Relaxed structures from a DFT study of a free-standing (111) film of 5 cation layers cut from monoclinic (P21/c) Hf0.5Zr0.5O2; Hf and Zr in alternate planes, with 1 HF taken up on each face per 49 Å² cell

They can include metastable forms, forms that only their symmetry keeps from distorting, and reference structures, such as a clean host or a free molecule. Many lattices were held, and may come from another functional. Learned potentials proposed many of the starting structures, and made any amorphous part.

A film (2 F, 2 H, 10 Hf, 40 O and 10 Zr atoms), relaxed in r2SCAN+rVV10:
64
Lattice="7.2949 0 0 -3.1298 6.7151 0 0 0 28.8" pbc="T T F"
F 4.015 4.622 6.993
H -1.979 5.626 7.133
O -1.197 6.048 7.557
O -0.312 1.196 7.944
O 1.61 5.459 7.916
O 3.446 2.016 8.174
Zr 5.183 0.659 8.6
Zr 1.606 1.138 8.636
Hf 3.222 4.147 8.739
Hf -0.105 4.796 8.909
O 1.274 3.226 9.178
O 5.281 4.114 9.303
O 0.046 6.627 9.735
O 3.113 5.928 9.859
O 5.486 1.6 10.398
O 1.09 1 10.648
O 3.277 3.362 10.794
O -0.112 4.403 11.034
Zr 5.259 3.396 11.329
Zr 1.412 2.96 11.491
Hf 6.515 0.219 11.613
Hf -0.485 6.494 11.767
O -2.371 5.515 12.063
O 1.503 6.515 12.251
O -0.48 2.195 12.472
O 2.404 1.518 12.755
O 1.865 3.967 13.214
O 4.668 3.246 13.436
O -0.415 5.606 13.692
O 3.458 6.673 13.858
Zr -2.333 5.2 14.287
Zr 1.566 5.698 14.265
Hf 6.222 2.045 14.504
Hf 2.831 2.548 14.484
O 4.324 1.094 14.903
O 0.917 2.129 15.044
O 3.122 4.486 15.358
O -1.326 3.768 15.56
O -1.867 6.216 16.02
O 0.97 5.534 16.315
O 6.296 1.212 16.477
O 2.859 2.252 16.7
Zr 0.978 1.251 17.002
Zr 4.411 0.813 17.155
Hf -0.912 4.784 17.279
Hf 2.534 4.336 17.437
O 0.6 3.366 17.742
O 4.52 4.369 17.946
O 2.534 0.016 18.14
O 2.35 6.13 18.36
O 4.72 1.801 18.911
O 0.45 1.117 19.052
O 2.521 3.607 19.44
O -0.793 4.535 19.599
Zr 0.598 2.957 19.892
Hf 5.75 0.362 20.141
Zr 4.562 3.602 20.051
Hf -1.106 6.599 20.122
O 4.329 5.76 20.596
O 0.821 6.535 20.785
O 6.185 2.261 20.877
O 1.731 1.645 21.215
H 2.501 2.064 21.659
F 3.757 3.154 21.807

A film (2 F, 2 H, 10 Hf, 40 O and 10 Zr atoms), relaxed in r2SCAN+rVV10:
64
Lattice="7.2949 0 0 -3.1298 6.7151 0 0 0 29.2" pbc="T T F"
F 4.015 4.609 7.003
H -1.978 5.616 7.142
O -1.195 6.038 7.566
O 1.611 5.45 7.93
O -0.311 1.183 7.954
O 3.448 2.006 8.182
Zr 5.184 0.65 8.614
Zr 1.608 1.128 8.643
Hf 3.224 4.136 8.751
Hf -0.105 4.786 8.92
O 1.275 3.215 9.189
O 5.28 4.11 9.318
O 0.045 6.618 9.745
O 3.109 5.915 9.875
O 5.494 1.597 10.408
O 1.089 0.989 10.656
O 3.279 3.339 10.804
O -0.11 4.395 11.043
Zr 5.257 3.391 11.35
Zr 1.409 2.949 11.497
Hf 6.518 0.213 11.623
Hf -0.49 6.482 11.775
O -2.371 5.506 12.074
O 1.499 6.515 12.257
O -0.478 2.192 12.487
O 2.384 1.499 12.777
O 1.882 3.962 13.21
O 4.67 3.244 13.455
O -0.411 5.574 13.694
O 3.462 6.671 13.857
Zr -2.33 5.206 14.316
Zr 1.57 5.691 14.254
Hf 6.233 2.04 14.521
Hf 2.826 2.543 14.491
O 4.32 1.085 14.904
O 0.908 2.171 15.082
O 3.11 4.493 15.37
O -1.358 3.752 15.601
O -1.841 6.248 16.021
O 0.953 5.513 16.303
O 6.31 1.131 16.459
O 2.864 2.26 16.695
Zr 4.394 0.804 17.12
Zr 0.958 1.287 17.074
Hf -0.881 4.812 17.273
Hf 2.491 4.317 17.419
O 0.605 3.383 17.774
O 4.5 4.418 17.929
O 2.515 0.071 18.136
O 2.265 6.081 18.402
O 4.872 1.854 18.759
O 0.44 1.149 19.155
O 2.577 3.448 19.433
O -0.803 4.611 19.537
Zr 4.57 3.658 19.871
Hf 5.723 0.441 20.102
Zr 0.596 3.091 20.115
Hf -1.168 6.629 20.118
O 4.259 5.675 20.596
O 3.879 0.099 20.727
O 5.97 2.393 20.887
O 1.484 1.506 21.386
F 1.037 4.102 21.713
H 1.916 1.783 22.197

A film (2 F, 2 H, 10 Hf, 40 O and 10 Zr atoms), relaxed in r2SCAN+rVV10:
64
Lattice="7.2949 0 0 -3.1298 6.7151 0 0 0 29.2" pbc="T T F"
H -1.318 5.905 6.986
F -0.48 3.616 7.514
O -0.923 6.206 7.808
O 1.827 5.327 8.321
O -0.239 0.9 8.426
O 3.516 2.106 8.595
Zr 5.211 0.579 9.059
Zr 1.669 1.114 9.062
Hf -0.1 4.659 9.104
Hf 3.212 4.088 9.347
O 1.287 3.151 9.676
O 5.217 4.29 9.718
O 0.056 6.589 10.057
O 2.955 5.873 10.435
O 5.574 1.651 10.779
O 1.104 0.943 11.071
O 3.298 3.307 11.249
O -0.123 4.385 11.418
Zr 5.297 3.417 11.773
Zr 1.373 2.929 11.924
Hf 6.523 0.23 12.07
Hf -0.473 6.458 12.118
O -2.382 5.505 12.492
O 1.482 6.601 12.693
O -0.466 2.217 12.909
O 2.364 1.481 13.181
O 1.894 3.983 13.596
O 4.675 3.238 13.846
O -0.409 5.555 14.07
O 3.458 6.685 14.279
Zr -2.333 5.207 14.701
Zr 1.549 5.704 14.669
Hf 6.214 2.053 14.937
Hf 2.823 2.544 14.878
O 4.315 1.097 15.326
O 0.907 2.167 15.465
O 3.116 4.491 15.759
O -1.351 3.773 15.987
O -1.845 6.24 16.415
O 0.963 5.538 16.721
O 6.295 1.211 16.893
O 2.856 2.264 17.11
Zr 0.978 1.265 17.415
Zr 4.402 0.821 17.567
Hf -0.915 4.798 17.693
Hf 2.529 4.345 17.837
O 0.592 3.377 18.153
O 4.512 4.399 18.355
O 2.529 0.03 18.551
O 2.334 6.136 18.772
O 4.721 1.818 19.314
O 0.445 1.129 19.462
O 2.518 3.612 19.843
O -0.799 4.55 20.007
Zr 0.592 2.97 20.301
Hf 5.743 0.375 20.548
Zr 4.554 3.616 20.458
Hf -1.114 6.612 20.533
O 4.321 5.774 21.006
O 0.813 6.554 21.196
O 6.178 2.275 21.283
O 1.723 1.659 21.626
H 2.494 2.078 22.069
F 3.75 3.169 22.214
